Relaxed crystal structures

SnTe (Fm-3m), relaxed in vdW-DF-cx:
{"group": "Fm-3m", "cell": {"a": 6.311}, "sites": [["Sn", "4a", 0, 0, 0], ["Te", "4b", 0.5, 0.5, 0.5]]}

SnSe (Cmcm), relaxed in vdW-DF-cx:
{"group": "Cmcm", "cell": {"a": 4.232, "b": 11.563, "c": 4.226}, "sites": [["Sn", "4c", 0, 0.1225, 0.25], ["Se", "4c", 0, 0.3584, 0.25]]}

SnSe (R-3m), relaxed in vdW-DF-cx:
{"group": "R-3m", "cell": {"a": 4.058, "c": 23.676}, "sites": [["Sn", "6c", 0, 0, 0.3814], ["Se", "6c", 0, 0, 0.1085]]}

SnTe (R-3m), relaxed in vdW-DF-cx:
{"group": "R-3m", "cell": {"a": 4.315, "c": 24.061}, "sites": [["Sn", "6c", 0, 0, 0.3768], ["Te", "6c", 0, 0, 0.1092]]}

SnSb (Fm-3m), relaxed in vdW-DF-cx:
{"group": "Fm-3m", "cell": {"a": 6.106}, "sites": [["Sn", "4a", 0, 0, 0], ["Sb", "4b", 0.5, 0.5, 0.5]]}

SnSb (P-3m1), relaxed in vdW-DF-cx:
{"group": "P-3m1", "cell": {"a": 4.435, "c": 7.722}, "sites": [["Sn", "2c", 0, 0, 0.1843], ["Sb", "2d", "1/3", "2/3", 0.3536]]}

SnTe (R-3m), relaxed in vdW-DF-cx:
{"group": "R-3m", "cell": {"a": 4.362, "c": 46.859}, "sites": [["Sn", "6c", 0, 0, 0.3113], ["Sn", "6c", 0, 0, 0.4375], ["Te", "6c", 0, 0, 0.0556], ["Te", "6c", 0, 0, 0.1959]]}

SnPo (Pnma), relaxed in vdW-DF-cx:
{"group": "Pnma", "cell": {"a": 12.279, "b": 4.552, "c": 4.667}, "sites": [["Sn", "4c", 0.1153, 0.25, 0.0596], ["Po", "4c", 0.3617, 0.25, 0.0136]]}

SnF (P6/mmm), relaxed in vdW-DF-cx:
{"group": "P6/mmm", "cell": {"a": 4.977, "c": 4.385}, "sites": [["Sn", "2c", "1/3", "2/3", 0], ["F", "2d", "1/3", "2/3", 0.5]]}

SnF (R-3m), relaxed in vdW-DF-cx:
{"group": "R-3m", "cell": {"a": 4.925, "c": 11.503}, "sites": [["Sn", "6c", 0, 0, 0.312], ["F", "6c", 0, 0, 0.1354]]}

SnSe (R-3m), relaxed in HSE06+D3:
{"group": "R-3m", "cell": {"a": 4.017, "c": 23.043}, "sites": [["Sn", "6c", 0, 0, 0.3818], ["Se", "6c", 0, 0, 0.1092]]}

SnO (P4/nmm), relaxed in vdW-DF-cx:
{"group": "P4/nmm", "origin": 1, "cell": {"a": 3.817, "c": 4.725}, "sites": [["Sn", "2c", 0, 0.5, 0.2444], ["O", "2a", 0, 0, 0]]}
